Relaxed point defects in Mg3In4Se9 (C2)

Each is one defect in a periodic cell, named by the atoms that it adds and removes. Nearby atoms may have rearranged, and its site needn't be the most stable one. Unless it was free, the lattice is the bulk crystal's, which may come from another functional.

As in place of one Se atom (AsIn12Mg9Se26, charge +1), loosely relaxed in r2SCAN+rVV10:
48
Lattice="6.5738 -8.7005 -0.0384 6.5738 8.7005 -0.0384 -4.0065 0 11.7425" pbc="T T T"
Mg 13.113 0.007 -0.065
Mg 6.675 -2.724 -0.022
As 8.397 1.941 0.111
Mg 5.945 2.904 0.287
Se 8.429 -4.423 0.773
Se 1.805 -1.63 0.816
In 4.005 -5.707 1.223
In 10.396 -2.819 1.293
In 3.794 -0.042 1.353
Se 6.042 -7.138 1.967
Se 6.025 -1.228 1.968
Se 5.948 4.582 2.118
Se 3.119 -4.192 3.145
Se 9.566 -1.188 3.133
Se 3.034 1.604 3.218
In 5.285 -2.953 3.786
In 5.237 8.649 3.837
In 5.221 2.821 3.914
Se 7.295 1.385 4.282
Se 7.258 -4.45 4.387
Se 0.639 -1.561 4.446
Mg 9.055 -2.813 5.096
Mg 9.092 3.002 5.101
Mg 2.446 0.056 5.19
Se 4.558 -1.381 5.806
Se 4.55 -7.192 5.874
Se 4.521 4.415 5.925
Mg 6.721 -0.027 6.332
Mg 0.046 3.009 6.545
Mg 0.072 -2.849 6.555
Se 1.897 -4.453 7.254
Se 8.448 -1.658 7.262
Se 1.812 1.33 7.306
In 3.876 -2.959 7.844
In 3.947 2.6 7.754
In 3.805 8.609 7.873
Se 6.202 1.519 8.291
Se 6.036 -4.23 8.541
Se -0.591 -1.355 8.542
Se 2.959 -7.153 9.698
Se 3.12 -1.263 9.656
In 5.297 0.032 10.238
Se 3.697 3.711 10.232
In 5.05 -5.785 10.382
In -1.16 -2.866 10.546
Se 0.89 -4.356 10.919
Se 7.229 -1.569 10.914
Se 0.443 1.265 10.922

As in place of one Se atom (AsIn12Mg9Se26, atomic moments summing to 0.5 μB), relaxed in r2SCAN+rVV10:
48
Lattice="6.5738 -8.7005 -0.0384 6.5738 8.7005 -0.0384 -4.0065 0 11.7425" pbc="T T T"
Mg 6.557 -8.683 -0.032
Mg 6.374 2.96 0.047
Se 8.445 -4.432 0.737
As 8.406 1.416 0.696
Se 1.864 -1.561 0.797
In 10.472 -2.88 1.219
In 3.884 -0.006 1.277
In 10.498 2.838 1.298
Se 6.044 -1.303 1.935
Se 6.122 -7.119 1.979
Se 6.014 4.523 2.031
Se 9.651 -1.229 3.073
Se 3.12 -4.202 3.195
Se 3.083 1.576 3.186
In 5.286 -2.951 3.807
In 5.251 2.826 3.849
In 5.3 8.638 3.805
Se 7.285 -4.422 4.382
Se 7.262 1.357 4.407
Se 0.674 -1.576 4.468
Mg 9.074 -2.773 5.089
Mg 9.081 2.989 5.136
Mg 2.487 0.06 5.177
Se 4.572 -7.193 5.839
Se 4.57 -1.383 5.84
Se 4.528 4.406 5.863
Mg 6.636 0.078 6.528
Mg 0.065 2.999 6.515
Mg 0.035 -2.842 6.569
Se 8.458 -1.559 7.22
Se 1.846 -4.474 7.278
Se 1.833 1.339 7.266
In 3.837 -2.986 7.847
In 3.835 2.786 7.885
In 3.873 8.617 7.87
Se 6.021 -4.221 8.487
Se 6.009 1.552 8.533
Se -0.542 -1.345 8.575
Se 3.042 -7.138 9.699
Se 3.057 -1.35 9.689
Se 3.079 4.41 9.771
In 5.159 -5.79 10.38
In 5.207 5.763 10.434
In 5.204 -0.065 10.453
Se 7.275 -1.591 10.859
Se 0.597 1.346 10.916
Se 0.654 -4.476 10.978
Mg 2.534 -2.88 11.691

As in place of one Se atom (AsIn24Mg18Se53, charge -1), relaxed in r2SCAN+rVV10:
96
Lattice="13.1476 -5.8004 -0.0768 -2.5673 8.7005 -11.7041 2.5673 8.7005 11.7041" pbc="T T T"
Se 10.064 4.478 -9.785
Se 3.491 7.375 -9.744
In 9.286 2.831 -7.933
In 2.705 5.731 -7.902
Se 11.283 1.36 -7.334
Se 4.702 4.263 -7.296
Mg 6.529 5.863 -6.541
Mg -0.056 8.788 -6.53
Se 8.585 4.385 -5.887
Se 2.002 7.303 -5.861
Mg 10.627 0.086 -5.23
Mg 4.07 2.981 -5.201
Mg 10.639 5.884 -5.246
Mg 4.06 8.784 -5.185
Se 5.876 1.363 -4.468
Se 5.871 7.16 -4.459
Se -0.702 4.261 -4.434
Se -0.697 10.062 -4.432
In 7.878 8.626 -3.877
In 7.895 2.804 -3.84
In 1.286 5.733 -3.826
In 1.294 11.536 -3.837
Se 10.047 1.55 -3.227
Se 3.464 4.482 -3.206
Se 10.048 7.372 -3.238
Se 3.466 10.283 -3.186
Se 7.096 -1.336 -2.043
Se 0.499 1.575 -1.993
Se 7.084 4.484 -2.029
Se 0.5 7.384 -1.984
Se 7.094 10.28 -2.026
Se 0.524 13.18 -1.975
In 2.631 2.907 -1.296
In 9.24 5.768 -1.334
In 2.634 8.699 -1.29
In 9.228 11.61 -1.336
In 2.661 14.505 -1.301
In 9.158 0.104 -1.182
Se 11.233 -1.54 -0.887
Se 11.257 10.054 -0.855
Se 4.662 1.38 -0.83
Se 11.261 4.255 -0.817
Se 4.674 7.163 -0.808
Se 4.691 12.958 -0.81
Mg 13.144 -5.774 -0.07
Mg 6.589 -2.861 -0.053
Mg 13.098 0.025 -0.065
Mg 13.131 5.822 -0.058
Mg 6.641 2.885 -0.026
Mg 6.58 8.72 -0.037
Se 8.466 7.153 0.747
Se 1.862 4.265 0.786
Se 1.886 10.061 0.8
Se 8.468 12.962 0.753
Se 1.899 15.869 0.783
As 8.333 1.225 0.96
In 10.508 -2.872 1.206
In 10.338 2.787 1.199
In 10.496 8.694 1.236
In 3.939 0.019 1.258
In 3.899 5.799 1.278
In 3.92 11.603 1.273
Se 12.623 1.608 1.905
Se 6.034 4.492 1.943
Se 12.638 7.389 1.928
Se 6.056 10.275 1.955
Se 9.692 4.488 3.137
Se 9.677 10.273 3.144
Se 9.705 -1.358 3.168
Se 3.109 1.584 3.172
Se 3.09 7.393 3.182
Se 3.094 13.175 3.182
In 11.869 -0.054 3.73
In 5.292 2.836 3.793
In 11.847 5.711 3.762
In 5.279 8.621 3.809
Se 13.851 -1.541 4.365
Se 7.268 1.365 4.436
Se 13.86 4.258 4.362
Se 7.279 7.159 4.401
Mg 9.094 2.997 5.121
Mg 2.508 5.88 5.175
Mg 9.092 8.775 5.152
Mg 2.509 11.679 5.185
Se 11.143 1.493 5.792
Se 4.574 4.408 5.836
Se 11.153 7.296 5.798
Se 4.575 10.203 5.841
Mg 13.203 2.973 6.447
Mg 6.646 5.876 6.497
Se 8.442 4.243 7.231
Se 1.864 7.153 7.272
In 10.43 5.73 7.836
In 3.86 8.623 7.871
Se 12.611 4.465 8.448
Se 6.043 7.383 8.495
